Relaxed structures: C2/m TaTe2(20-1) on Fd-3m Bi2Ru2O7(111)

4 cells of TaTe2(20-1) on 3 of Bi2Ru2O7(111), with [010] along [10-1]; the film is strained by −1.1% and −2.5% in the plane and +1.7% along its normal. The learned potential PET-MAD placed the film on the substrate, for up to three pairs of terminations. DFT then relaxed up to 6 Å on each side of the interface, with the rest of the substrate held and the rest of the film rigid, and the same atoms of each slab alone.

The interface (24 Bi, 84 O, 24 Ru, 24 Ta and 48 Te atoms), relaxed in r2SCAN+rVV10:
204
Lattice="7.2593 0 0 -3.6296 18.8602 0 0 0 38.4" pbc="T T F"
O 5.034 1.269 7.412
O 1.404 7.555 7.412
O -2.226 13.842 7.412
O 2.199 1.258 7.484
O 0.179 4.093 7.546
O -1.431 7.545 7.484
O 3.808 10.38 7.546
O 2.199 13.832 7.484
O 0.179 16.667 7.546
O 3.65 3.831 7.637
O 0.021 10.117 7.637
O 3.65 16.404 7.637
Bi 0.355 2.033 8.272
Bi 3.985 8.319 8.272
Bi 0.355 14.606 8.272
Ru 3.763 1.996 8.39
Ru 0.134 8.282 8.39
Ru 3.763 14.569 8.39
Bi 1.902 5.022 8.506
Bi 5.51 4.958 8.516
Bi 1.88 11.244 8.516
Bi -1.727 11.309 8.506
Bi -1.75 17.531 8.516
Bi 1.902 17.596 8.506
O 3.79 6.219 9.218
O 0.16 12.506 9.218
O -3.47 18.793 9.218
O 2.077 2.939 9.486
O 5.077 2.94 9.542
O -1.553 9.225 9.486
O 1.447 9.226 9.542
O -2.183 15.513 9.542
O 2.077 15.512 9.486
O 3.639 0.505 9.587
O 0.009 6.792 9.587
O 3.639 13.079 9.587
O 5.825 5.004 10.927
O 2.195 11.291 10.927
O -1.434 17.578 10.927
O -0.003 2.451 11.05
O 1.457 5.019 10.959
O 3.627 8.737 11.05
O -2.173 11.305 10.959
O -0.003 15.024 11.05
O 1.457 17.592 10.959
Ru 3.637 0 11.425
Bi 0.029 0.156 11.381
Ru 0.007 6.287 11.425
Bi 3.659 6.443 11.381
Ru 3.637 12.574 11.425
Bi 0.029 12.73 11.381
Ru 5.424 3.129 11.461
Ru 1.812 3.15 11.472
Ru 1.794 9.416 11.461
Ru 5.442 9.437 11.472
Ru -1.835 15.703 11.461
Ru 1.812 15.724 11.472
O 2.121 1.221 11.927
O 3.622 3.689 11.891
O 5.75 7.507 11.927
O -0.008 9.975 11.891
O 2.121 13.794 11.927
O 3.622 16.262 11.891
O 5.122 1.224 11.951
O 1.493 7.511 11.951
O -2.137 13.798 11.951
O 5.76 3.313 13.404
O 1.492 3.364 13.384
O -0.013 5.901 13.362
O 2.132 9.577 13.412
O 5.12 9.61 13.399
O 3.606 12.144 13.353
O -1.499 15.9 13.399
O 1.499 15.92 13.385
O -0.018 18.462 13.36
O 0.027 0.005 13.691
O 3.654 6.316 13.698
O 0.005 12.566 13.72
Bi 5.449 1.095 14.336
Bi 1.796 7.384 14.315
Bi 1.858 1.028 14.397
Ru 0.015 4.183 14.388
Bi 3.628 4.189 14.407
Bi 5.485 7.339 14.386
Ru 3.636 10.455 14.4
Bi -1.818 13.647 14.4
Bi 1.845 13.595 14.397
Bi 3.632 16.741 14.364
Ru 0.013 16.753 14.384
Bi -0.016 10.465 14.483
O 3.66 2.104 15.319
O -0.006 2.419 15.343
O 5.744 5.092 15.338
O 3.626 14.683 15.334
O 0.005 14.999 15.343
O -1.515 17.657 15.335
O 1.522 5.082 15.362
O 0.034 8.366 15.411
O 3.627 8.717 15.405
O -2.122 11.334 15.366
O 2.121 11.344 15.363
O 1.52 17.621 15.373
O 3.632 4.565 16.889
O -0.008 10.912 16.899
O -1.525 13.448 16.912
O 1.412 13.399 16.947
O 3.623 17.155 16.949
O 1.434 0.82 16.955
O 5.76 0.865 17.022
O 5.031 7.1 17.046
O 2.151 7.146 17.119
Ru 0.032 2.126 17.269
Ru 1.786 5.198 17.253
Ru 5.47 5.237 17.252
Ru 3.664 8.432 17.319
Ru -1.872 11.52 17.275
Ru 1.846 11.534 17.278
Ru 0.006 14.697 17.263
Ru -1.784 17.809 17.255
Ru 1.762 17.778 17.258
Bi 3.8 2.093 17.496
O 5.764 3.326 17.534
O 1.387 3.405 17.522
Bi 3.726 14.737 17.5
O -1.506 15.899 17.546
O 0.013 5.927 17.598
Bi 0.2 8.296 17.582
O 2.12 9.599 17.64
O 4.957 9.725 17.632
O 3.617 12.199 17.605
O 1.408 15.961 17.596
O 0.001 18.457 17.577
Te 5.481 5.227 20.03
Te -0.118 14.628 20.043
Te -1.907 17.808 20.043
Te 0.007 2.042 20.057
Te -1.839 11.61 20.141
Te 1.688 11.58 20.084
Te 1.932 5.06 20.262
Te 3.641 8.357 20.541
Te 1.727 17.793 20.494
Te 3.608 2.007 20.622
Te 3.434 14.66 20.666
Te 0.044 8.374 20.757
Ta 1.479 0.852 22.039
Ta -0.2 4.07 22.021
Ta 3.535 10.913 21.987
Ta -0.386 16.527 21.976
Ta -0.068 10.904 22.118
Ta 1.303 13.508 22.104
Ta 5.786 1.217 22.186
Ta 4.056 4.289 22.165
Ta 1.931 6.846 22.224
Ta 5.428 6.879 22.184
Ta -1.646 13.66 22.155
Ta 3.887 16.939 22.199
Te 1.933 3.099 23.649
Te 1.799 9.394 23.587
Te 5.355 9.419 23.601
Te 0.054 18.824 23.598
Te 1.753 15.774 23.705
Te 3.476 12.752 23.908
Te 0.038 6.133 24.072
Te -1.871 15.683 24.133
Te 3.608 18.837 24.149
Te 5.523 3.101 24.151
Te 3.684 6.182 24.211
Te -0.151 12.605 24.246
Te -0.066 8.508 27.008
Te 3.563 8.508 27.008
Te -1.881 17.938 27.008
Te 1.749 17.938 27.008
Te -0.066 2.072 27.068
Te 3.563 2.072 27.068
Te -1.881 11.502 27.068
Te 1.749 11.502 27.068
Te 1.745 5.339 27.545
Te 5.375 5.339 27.545
Te -0.07 14.769 27.545
Te 3.56 14.769 27.545
Ta 1.745 1.125 29.019
Ta 5.375 1.125 29.019
Ta 1.747 7.872 28.951
Ta 5.377 7.872 28.951
Ta -0.069 10.555 29.019
Ta 3.56 10.555 29.019
Ta -0.067 17.303 28.951
Ta 3.562 17.303 28.951
Ta -0.065 3.824 29.081
Ta 3.565 3.824 29.081
Ta -1.879 13.254 29.081
Ta 1.75 13.254 29.081
Te -0.07 6.362 30.523
Te 3.56 6.362 30.523
Te -1.884 15.792 30.523
Te 1.745 15.792 30.523
Te 3.562 0.171 30.98
Te 7.192 0.171 30.98
Te 1.749 3.19 31.025
Te 5.378 3.19 31.025
Te 1.747 9.602 30.98
Te 5.377 9.602 30.98
Te -0.066 12.62 31.025
Te 3.563 12.62 31.025

The strained slab of C2/m TaTe2(20-1) alone (24 Ta and 48 Te atoms), relaxed in r2SCAN+rVV10:
72
Lattice="7.2593 0 0 -3.6296 18.8602 0 0 0 24" pbc="T T F"
Te 5.319 5.136 6.505
Te 3.505 14.565 6.502
Te -0.148 2.046 6.604
Te 3.532 2.038 6.611
Te -1.966 11.473 6.6
Te 1.716 11.467 6.608
Te 1.696 4.994 6.788
Te -0.118 14.422 6.79
Te -0.124 8.254 7.062
Te 3.505 8.279 7.071
Te -1.939 17.684 7.053
Te 1.693 17.711 7.063
Ta 1.684 1.311 8.533
Ta -0.133 10.747 8.53
Ta 5.323 1.335 8.593
Ta -0.435 4.071 8.603
Ta 3.817 4.075 8.602
Ta 3.506 10.767 8.592
Ta -2.249 13.498 8.6
Ta 2.006 13.506 8.601
Ta 3.513 16.234 8.648
Ta 1.7 6.844 8.666
Ta 5.329 6.802 8.653
Ta -0.114 16.282 8.659
Te 1.681 9.317 10.124
Te 5.328 9.285 10.112
Te -0.132 18.748 10.129
Te 3.514 18.714 10.114
Te 1.689 3.161 10.392
Te -0.126 12.592 10.393
Te -0.135 6.088 10.593
Te 3.52 6.088 10.594
Te -1.947 15.519 10.585
Te 1.706 15.519 10.588
Te 5.321 3.032 10.679
Te 3.507 12.462 10.679
Te -0.119 8.464 13.446
Te 3.51 8.464 13.446
Te -1.934 17.894 13.446
Te 1.695 17.894 13.446
Te -0.119 2.028 13.506
Te 3.51 2.028 13.506
Te -1.934 11.459 13.506
Te 1.695 11.459 13.506
Te 1.692 5.295 13.983
Te 5.321 5.295 13.983
Te -0.123 14.726 13.983
Te 3.507 14.726 13.983
Ta 1.694 7.829 15.39
Ta 5.324 7.829 15.39
Ta -0.121 17.259 15.39
Ta 3.509 17.259 15.39
Ta 1.692 1.081 15.457
Ta 5.322 1.081 15.457
Ta -0.118 3.78 15.52
Ta 3.512 3.78 15.52
Ta -0.123 10.511 15.457
Ta 3.507 10.511 15.457
Ta -1.933 13.21 15.52
Ta 1.697 13.21 15.52
Te -0.123 6.318 16.962
Te 3.507 6.318 16.962
Te -1.938 15.748 16.962
Te 1.692 15.748 16.962
Te 3.509 0.128 17.419
Te 7.139 0.128 17.419
Te 1.694 9.558 17.419
Te 5.324 9.558 17.419
Te 1.695 3.146 17.463
Te 5.325 3.146 17.463
Te -0.12 12.576 17.463
Te 3.51 12.576 17.463

The interface (24 Bi, 84 O, 24 Ru, 24 Ta and 48 Te atoms), relaxed in r2SCAN+rVV10:
204
Lattice="7.2593 0 0 -3.6296 18.8602 0 0 0 38.4" pbc="T T F"
O 0.074 2.598 7.398
O 1.497 5.059 7.357
O 5.924 5.053 7.378
Bi 3.403 6.183 7.397
O 3.704 8.884 7.398
O -2.133 11.346 7.357
O 2.295 11.34 7.378
Bi -0.226 12.47 7.397
O 0.074 15.171 7.398
O -1.335 17.627 7.378
O 1.497 17.633 7.357
Bi 3.403 18.757 7.397
O 5.162 1.256 7.822
Ru 1.819 3.17 7.824
Ru 5.566 3.223 7.763
O 3.666 3.843 7.81
Ru 0.018 6.275 7.823
O 1.533 7.542 7.822
Ru -1.811 9.456 7.824
Ru 1.937 9.509 7.763
O 0.037 10.13 7.81
Ru 3.648 12.562 7.823
O -2.097 13.829 7.822
Ru 1.819 15.743 7.824
Ru -1.693 15.796 7.763
O 3.666 16.416 7.81
Ru 0.018 18.849 7.823
O 2.302 1.331 8.279
O -1.327 7.618 8.279
O 2.302 13.905 8.279
O 3.614 6.281 9.477
O -0.015 12.568 9.477
O 3.614 18.855 9.477
O 1.534 3.338 9.716
O 5.769 3.326 9.67
O 0.022 5.948 9.716
O 2.139 9.613 9.67
O 5.164 9.624 9.716
O 3.652 12.235 9.716
O -1.49 15.9 9.67
O 1.535 15.911 9.716
O 0.022 18.522 9.716
Bi 1.84 1.062 10.54
Bi 5.469 7.348 10.54
Bi 1.84 13.635 10.54
Ru 0.012 4.2 10.649
Ru 3.642 10.487 10.649
Ru 0.012 16.773 10.649
Bi 5.561 1.068 10.802
Bi 3.681 4.293 10.814
Bi 1.931 7.355 10.802
Bi 0.052 10.58 10.814
Bi -1.698 13.642 10.802
Bi 3.681 16.866 10.814
O 3.661 2.12 11.296
O 0.032 8.407 11.296
O 3.661 14.694 11.296
O -0.034 2.484 11.685
O 5.768 5.014 11.689
O 1.513 5.059 11.691
O 3.596 8.771 11.685
O -2.116 11.346 11.691
O 2.138 11.301 11.689
O -0.034 15.058 11.685
O -1.491 17.588 11.689
O 1.513 17.633 11.691
O 5.813 0.845 13.109
O 3.642 4.593 13.086
O 2.128 7.185 13.102
O 0.026 10.928 13.083
O -1.491 13.475 13.123
O 3.643 17.118 13.125
O 1.496 0.895 13.172
O 5.086 7.154 13.237
O 1.457 13.395 13.237
Ru 0.025 2.138 13.643
Ru 5.456 5.241 13.616
Ru 1.823 5.265 13.64
Ru 3.636 8.426 13.617
Ru 1.849 11.543 13.619
Ru 0.049 14.677 13.615
Ru 1.813 17.788 13.634
Bi 3.55 1.992 13.717
Bi -0.08 8.161 13.733
Ru -1.771 11.542 13.668
Ru -1.823 17.84 13.682
O 0.003 5.876 13.837
Bi 3.65 14.786 13.81
O 1.408 15.976 13.888
O 5.816 3.362 14.138
O 2.154 9.629 14.117
O 3.668 12.178 14.147
O 1.518 3.353 14.152
O 5.1 9.643 14.155
O -1.49 15.904 14.164
O 0.012 18.509 14.167
O 2.368 5.589 15.379
O -2.362 18.221 15.415
O 5.02 5.401 15.52
O -1.24 11.75 15.457
O -0.047 14.149 15.502
O 2.197 18.212 15.482
O 0.06 1.847 15.596
O 3.62 8.078 15.588
O 1.552 11.689 15.561
O 3.622 2.032 15.889
O -0.081 7.88 15.898
O 3.618 14.842 15.982
Bi 1.833 9.344 16.501
Ru 0.091 0.125 16.604
Bi 1.714 3.06 16.647
Bi 5.405 3.472 16.553
Ru 3.572 6.288 16.581
Bi 5.306 9.275 16.577
Ru 0.064 12.417 16.635
Bi 3.459 12.51 16.57
Bi 0.423 18.715 16.646
Bi -1.264 15.424 16.696
O 0.027 4.557 17.181
O 0.686 16.468 17.239
O 3.545 10.382 17.317
O 5.806 0.824 17.521
O 1.58 13.272 17.523
O 3.663 4.648 17.573
O 2.157 7.231 17.595
O 4.97 7.24 17.58
O 0.075 10.857 17.602
O -1.289 13.454 17.63
O 1.358 1.065 17.665
Bi -0.006 6.572 17.707
O 3.725 17.412 17.741
Bi 2.516 15.647 17.805
Te 5.414 3.265 20.209
Te 3.575 12.668 20.199
Te 3.595 0.168 20.296
Te 7.182 0.179 20.295
Te 1.79 9.579 20.293
Te 5.38 9.582 20.29
Te 1.763 3.134 20.462
Te -0.049 12.536 20.456
Te -1.88 15.791 20.745
Te 3.578 6.375 20.8
Te 1.725 15.84 20.914
Te -0.029 6.379 20.965
Ta -0.049 8.909 22.233
Ta -1.895 18.284 22.202
Ta -0.344 2.201 22.306
Ta 3.88 2.2 22.283
Ta 3.589 8.869 22.265
Ta -2.16 11.613 22.292
Ta 2.064 11.603 22.29
Ta 3.598 14.307 22.344
Ta 1.767 18.339 22.276
Ta 1.828 4.887 22.422
Ta 5.358 4.886 22.382
Ta -0.104 14.317 22.375
Te 1.761 7.408 23.799
Te 5.406 7.399 23.805
Te -0.074 16.838 23.782
Te 3.579 16.812 23.793
Te 1.767 1.246 24.085
Te -0.05 10.698 24.129
Te -0.06 4.182 24.32
Te -1.9 13.605 24.317
Te 1.767 13.613 24.284
Te 5.394 1.141 24.371
Te 3.607 4.165 24.361
Te 3.579 10.554 24.358
Te -0.046 6.556 27.149
Te 3.584 6.556 27.149
Te -1.861 15.986 27.149
Te 1.769 15.986 27.149
Te 3.584 0.12 27.209
Te 7.213 0.12 27.209
Te 1.769 9.551 27.209
Te 5.399 9.551 27.209
Te 1.765 3.388 27.687
Te 5.395 3.388 27.687
Te -0.049 12.818 27.687
Te 3.58 12.818 27.687
Ta 1.768 5.921 29.093
Ta 5.398 5.921 29.093
Ta -0.047 15.351 29.093
Ta 3.583 15.351 29.093
Ta -0.044 1.873 29.223
Ta 3.586 1.873 29.223
Ta -0.049 8.604 29.161
Ta 3.581 8.604 29.161
Ta -1.859 11.303 29.223
Ta 1.771 11.303 29.223
Ta -1.864 18.034 29.161
Ta 1.766 18.034 29.161
Te -0.049 4.41 30.665
Te 3.581 4.41 30.665
Te -1.864 13.841 30.665
Te 1.766 13.841 30.665
Te 1.768 7.65 31.122
Te 5.397 7.65 31.122
Te -0.047 17.08 31.122
Te 3.583 17.08 31.122
Te 1.769 1.238 31.166
Te 5.399 1.238 31.166
Te -0.046 10.668 31.166
Te 3.584 10.668 31.166
